Relaxed structures from a DFT study of the aqueous cleavage of the Ge-H bond of Ge(SiH3)(OH)2-H (a cluster model of SiGe) by HF2⁻; 3 further explicit waters

They can include metastable forms and fragments. Learned potentials proposed many of the starting structures.

The reactants' complex (2 F, 1 Ge, 13 H, 5 O and 1 Si atoms, charge -1, singlet), relaxed in B3LYP-D4 in a continuum of water:
22
pbc="F F F"
O 1.496 -0.688 -0.095
Ge 0.373 -1.298 1.197
O -1.302 -1.367 0.49
Si 0.398 0.182 3.087
H 0.741 -2.777 1.369
F -0.733 1.941 -1.64
F -2.269 1.079 -0.166
O 1.439 2.047 -0.086
O -1.468 -2.328 -2.125
O 0.431 -0.317 -2.67
H 1.575 0.3 -0.062
H -1.673 -0.471 0.316
H 1.802 0.484 3.46
H -0.294 -0.477 4.223
H -0.312 1.432 2.724
H -1.559 1.493 -0.864
H 0.659 2.107 -0.69
H 2.165 2.476 -0.564
H -1.471 -2.106 -1.167
H -0.846 -1.657 -2.483
H -0.026 0.517 -2.424
H 0.874 -0.572 -1.83

The products' complex (2 F, 1 Ge, 13 H, 5 O and 1 Si atoms, charge -1, singlet), relaxed in B3LYP-D4 in a continuum of water:
22
pbc="F F F"
O -0.017 2.008 0.014
Ge 1.228 0.689 -0.184
O 0.63 -0.739 -1.142
Si 3.34 0.72 0.931
H -0.702 -3.392 0.145
F 1.799 1.475 -1.804
F 0.459 -0.125 1.419
O -2.058 -0.969 1.684
O -2.655 1.128 -0.086
O -1.815 -0.2 -2.439
H 0.104 2.658 -0.697
H 0.306 -1.427 -0.537
H 4.397 1.302 0.071
H 3.199 1.524 2.169
H 3.694 -0.677 1.285
H -1.751 1.516 -0.035
H -2.098 -1.825 1.231
H -1.111 -0.699 1.614
H -2.603 0.371 0.539
H -1.187 -3.192 -0.408
H -2.238 0.265 -1.683
H -0.922 -0.41 -2.086

An intermediate (2 F, 1 Ge, 13 H, 5 O and 1 Si atoms, charge -1, singlet), relaxed in B3LYP-D4 in a continuum of water:
22
pbc="F F F"
O -0.069 0.003 1.12
Ge 0.856 0.235 -0.445
O 2.57 0.045 0.443
Si 0.991 2.472 -1.255
H 1.063 -1.067 -1.226
F -1.051 0.306 -1.441
F 3.145 -2.094 1.36
O -2.022 -2.206 -1.171
O -0.732 -2.641 1.332
O -2.612 1.189 0.471
H -0.951 0.427 1.07
H 2.741 0.738 1.099
H -0.18 3.231 -0.749
H 2.237 3.141 -0.798
H 0.967 2.457 -2.739
H 2.893 -1.168 0.975
H -1.694 -1.291 -1.321
H -1.634 -2.45 -0.304
H -0.476 -1.684 1.343
H -1.33 -2.749 2.086
H -2.564 2.156 0.518
H -2.148 0.95 -0.37
